Relaxed structures: F-43m CdTe(110) on I-42d CuAlS2(110)

4 cells of CdTe(110) on 3 of CuAlS2(110), with [001] along [1-11]; the film is strained by −1.0% and −2.0% in the plane and +1.7% along its normal. The learned potential PET-MAD placed the film on the substrate, for up to three pairs of terminations. DFT then relaxed up to 6 Å on each side of the interface, with the rest of the substrate held and the rest of the film rigid, and the same atoms of each slab alone.

The strained slab of F-43m CdTe(110) alone (40 Cd and 40 Te atoms), relaxed in r2SCAN+rVV10:
80
Lattice="6.4192 0 0 0.1767 18.2177 0 0 0 34.56" pbc="T T F"
Te 6.041 0.411 6.509
Te 6.085 4.966 6.509
Te 6.129 9.52 6.509
Te 6.173 14.075 6.509
Cd 0.976 2.676 7.333
Cd 1.02 7.23 7.333
Cd 1.065 11.785 7.333
Cd 1.109 16.339 7.333
Cd 4.718 0.401 8.977
Cd 4.762 4.955 8.977
Cd 4.807 9.51 8.977
Cd 4.851 14.064 8.977
Te 3.074 2.69 9.13
Te 3.118 7.244 9.13
Te 3.162 11.798 9.13
Te 3.206 16.353 9.13
Te 6.195 0.399 11.415
Cd 1.443 2.663 11.416
Te 6.239 4.954 11.415
Cd 1.487 7.217 11.416
Te 6.283 9.508 11.415
Cd 1.531 11.772 11.416
Te 6.327 14.062 11.415
Cd 1.576 16.326 11.416
Cd 4.631 0.386 13.762
Te 3.007 2.676 13.761
Cd 4.675 4.94 13.762
Te 3.051 7.231 13.761
Cd 4.719 9.494 13.762
Te 3.095 11.785 13.761
Cd 4.763 14.049 13.762
Te 3.14 16.34 13.761
Te 6.195 0.399 16.107
Cd 1.443 2.663 16.108
Te 6.239 4.954 16.107
Cd 1.487 7.217 16.108
Te 6.283 9.508 16.107
Cd 1.531 11.772 16.108
Te 6.327 14.062 16.107
Cd 1.576 16.326 16.108
Cd 4.631 0.386 18.453
Te 3.007 2.676 18.453
Cd 4.675 4.94 18.453
Te 3.051 7.231 18.453
Cd 4.719 9.494 18.453
Te 3.095 11.785 18.453
Cd 4.763 14.049 18.453
Te 3.14 16.34 18.453
Te 6.195 0.399 20.799
Cd 1.443 2.663 20.799
Te 6.239 4.954 20.799
Cd 1.487 7.217 20.799
Te 6.283 9.508 20.799
Cd 1.531 11.772 20.799
Te 6.327 14.062 20.799
Cd 1.576 16.326 20.799
Cd 4.631 0.386 23.145
Te 3.007 2.676 23.144
Cd 4.675 4.94 23.145
Te 3.051 7.231 23.144
Cd 4.719 9.494 23.145
Te 3.095 11.785 23.144
Cd 4.763 14.049 23.145
Te 3.14 16.34 23.144
Te 6.262 0.383 25.429
Te 6.307 4.937 25.429
Te 6.351 9.492 25.429
Te 6.395 14.046 25.429
Cd 1.529 2.646 25.583
Cd 1.573 7.201 25.583
Cd 1.618 11.755 25.583
Cd 1.662 16.31 25.583
Cd 4.161 0.361 27.221
Cd 4.205 4.915 27.221
Cd 4.249 9.47 27.221
Cd 4.293 14.024 27.221
Te 2.854 2.653 28.051
Te 2.898 7.207 28.051
Te 2.943 11.762 28.051
Te 2.987 16.316 28.051
